Relaxed point defects in BeSiAs2 (P-4m2)

Each is one defect in a periodic cell, named by the atoms that it adds and removes. Nearby atoms may have rearranged, and its site needn't be the most stable one. Unless it was free, the lattice is the bulk crystal's, which may come from another functional.

One Si vacancy (As32Be16Si15), relaxed in r2SCAN:
63
Lattice="0 0 -10.6531 -7.5322 7.5322 -5.3266 15.0645 0 10.6531" pbc="T T T"
Si -5.636 5.668 -13.299
As -1.93 3.751 -11.87
As -1.876 7.527 -11.861
Be 0.003 7.523 -10.644
As -0.009 5.626 -9.388
As -3.775 5.654 -9.413
Si -1.669 1.884 -8.248
As 1.695 1.884 -8.163
Si -1.902 5.615 -7.95
Si 1.896 5.632 -7.972
As -1.884 3.692 -6.603
As 1.896 0.014 -6.531
As 1.896 3.754 -6.531
As 5.656 3.773 -6.534
As -1.883 7.524 -6.541
As 1.868 7.526 -6.546
Be -0.025 3.763 -5.358
Be 3.773 0.004 -5.313
Be -3.747 3.758 -5.349
Be 3.773 3.764 -5.313
Be 7.535 3.777 -5.317
As -0.007 1.884 -4.116
As 3.771 1.884 -4.088
As 7.528 1.884 -4.092
As -3.764 5.639 -4.105
As -0.002 5.634 -4.098
As 3.758 5.646 -4.086
As 7.523 5.674 -4.061
Si 1.869 1.884 -2.674
Si 9.414 1.884 -2.654
Si -1.888 5.652 -2.661
Si 5.649 1.884 -2.642
Si 1.873 5.652 -2.647
Si 5.631 5.685 -2.624
As 1.892 0.031 -1.198
As 13.134 0.017 -1.217
As 1.892 3.738 -1.198
As 5.649 3.776 -1.215
As 9.401 3.774 -1.219
Be -0.032 3.961 -0.155
Be 3.787 0.009 0.03
Be 7.526 0.001 0.017
Be 11.254 0.019 0.035
Be 11.254 3.749 0.035
Be 3.787 3.759 0.03
Be 7.526 3.767 0.017
As 3.835 1.884 1.24
As 7.539 1.884 1.246
As 3.768 5.661 1.222
As 7.53 5.666 1.229
As 11.283 1.884 1.25
Si 5.675 1.884 2.684
Si 9.423 1.884 2.662
Si 5.644 5.648 2.666
Si 9.405 5.649 2.68
As 9.411 0.003 4.116
As 13.181 0.076 4.05
As 9.411 3.765 4.116
Be 7.501 7.339 5.172
Be 11.317 0.01 5.304
Be 15.04 0.006 5.295
As 11.29 1.884 6.548
Si 13.177 1.884 7.974
